Relaxed structures from a DFT study of a 5-layer stack of WS2 in AbA CaC AbA BaB AcA stacking; sites lettered from the bottom, anions in capitals

They can include metastable forms, forms that only their symmetry keeps from distorting, and reference structures, such as a clean host or a free molecule. Many lattices were held, and may come from another functional.

A free-standing sheet (10 S and 5 W atoms), relaxed in r2SCAN+rVV10:
15
Lattice="2.7482 -1.5867 0 2.7482 1.5867 0 0 0 43" pbc="T T F"
S 0 0 7.425
W 1.832 0 8.99
S 0 0 10.554
S 3.664 0 13.683
W 0 0 15.248
S 3.664 0 16.813
S 0 0 19.932
W 1.832 0 21.496
S 0 0 23.062
S 1.832 0 26.189
W 0 0 27.754
S 1.832 0 29.319
S 0 0 32.448
W 3.664 0 34.012
S 0 0 35.577

A free-standing sheet (10 S and 5 W atoms), relaxed in rev-vdW-DF2:
15
Lattice="2.7455 -1.5851 0 2.7455 1.5851 0 0 0 43" pbc="T T F"
S 0 0 7.5
W 1.83 0 9.079
S 0 0 10.658
S 3.661 0 13.709
W 0 0 15.289
S 3.661 0 16.868
S 0 0 19.918
W 1.83 0 21.497
S 0 0 23.077
S 1.83 0 26.133
W 0 0 27.713
S 1.83 0 29.292
S 0 0 32.343
W 3.661 0 33.922
S 0 0 35.501

A free-standing sheet (10 S and 5 W atoms), relaxed in optB86b-vdW:
15
Lattice="2.7439 -1.5842 0 2.7439 1.5842 0 0 0 43" pbc="T T F"
S 0 0 7.464
W 1.829 0 9.044
S 0 0 10.623
S 3.659 0 13.691
W 0 0 15.271
S 3.659 0 16.851
S 0 0 19.917
W 1.829 0 21.496
S 0 0 23.077
S 1.829 0 26.151
W 0 0 27.731
S 1.829 0 29.311
S 0 0 32.379
W 3.659 0 33.958
S 0 0 35.537

A free-standing sheet (10 S and 5 W atoms), relaxed in LDA:
15
Lattice="2.7114 -1.5654 0 2.7114 1.5654 0 0 0 43" pbc="T T F"
S 0 0 7.785
W 1.808 0 9.35
S 0 0 10.916
S 3.615 0 13.855
W 0 0 15.421
S 3.615 0 16.988
S 0 0 19.932
W 1.808 0 21.497
S 0 0 23.065
S 1.808 0 26.013
W 0 0 27.58
S 1.808 0 29.146
S 0 0 32.085
W 3.615 0 33.651
S 0 0 35.216
